Relaxed surfaces of NiO (Fm-3m)

Miller indices refer to the conventional cell with roughly a = 4.2 Å. A slab's termination, or an adsorbate's site, needn't be the most stable one. Unless it was free, the lattice is the bulk crystal's, which may come from another functional.

A (100) slab with H2O added as an adsorbate (H2Ni16O17), relaxed in r2SCAN with the first 16 atoms held:
35
Lattice="-5.8951 0 0 -2.9476 -5.8788 0 0 0 20.224" pbc="T T F"
Ni -7.369 -4.428 5.773
Ni -4.421 -4.428 5.773
O -5.895 -2.955 5.763
O -2.948 -2.955 5.763
Ni -4.421 -1.488 5.773
Ni -1.474 -1.488 5.773
O -5.895 -0.015 5.763
O -2.948 -0.015 5.763
O -7.369 -4.408 7.825
O -4.421 -4.408 7.825
Ni -5.895 -2.94 7.813
Ni -2.948 -2.94 7.813
O -4.421 -1.469 7.825
O -1.474 -1.469 7.825
Ni -2.948 -0.001 7.813
Ni 0 -0.001 7.813
O -5.894 -5.87 9.915
O -2.954 -5.873 9.895
Ni -7.366 -4.401 9.904
Ni -4.423 -4.403 9.912
O -5.893 -2.934 9.891
O -2.946 -2.93 9.891
Ni -4.418 -1.459 9.906
Ni -1.475 -1.457 9.915
Ni -8.817 -5.849 11.933
O -7.38 -4.369 11.945
Ni -5.891 -2.913 11.934
Ni -2.943 -2.91 11.935
O -4.433 -1.461 11.946
Ni -5.908 -5.855 12.008
O -4.393 -4.368 11.984
O -1.446 -1.463 11.985
H -4.965 -5.089 14.027
H -2.02 -0.734 14.037
O -5.561 -5.85 14.114

A (100) slab with NH3 added as an adsorbate (H3NNi16O16), relaxed in r2SCAN with the first 16 atoms held:
36
Lattice="-5.8951 0 0 -2.9476 -5.8788 0 0 0 20.224" pbc="T T F"
Ni -7.369 -4.428 5.773
Ni -4.421 -4.428 5.773
O -5.895 -2.955 5.763
O -2.948 -2.955 5.763
Ni -4.421 -1.488 5.773
Ni -1.474 -1.488 5.773
O -5.895 -0.015 5.763
O -2.948 -0.015 5.763
O -7.369 -4.408 7.825
O -4.421 -4.408 7.825
Ni -5.895 -2.94 7.813
Ni -2.948 -2.94 7.813
O -4.421 -1.469 7.825
O -1.474 -1.469 7.825
Ni -2.948 -0.001 7.813
Ni 0 -0.001 7.813
O -5.897 -5.875 9.887
O -2.949 -5.869 9.887
Ni -7.374 -4.396 9.911
Ni -4.419 -4.396 9.911
O -5.896 -2.934 9.892
O -2.949 -2.93 9.925
Ni -4.42 -1.464 9.909
Ni -1.479 -1.464 9.908
Ni -5.898 -5.854 11.924
Ni -2.951 -5.845 11.925
Ni -5.901 -2.909 11.924
O -7.346 -4.405 11.963
O -4.452 -4.407 11.966
Ni -2.949 -2.917 12.045
O -4.454 -1.423 11.966
O -1.45 -1.426 11.962
N -3.03 -2.874 14.102
H -3.642 -2.1 14.337
H -3.44 -3.734 14.446
H -2.127 -2.731 14.535
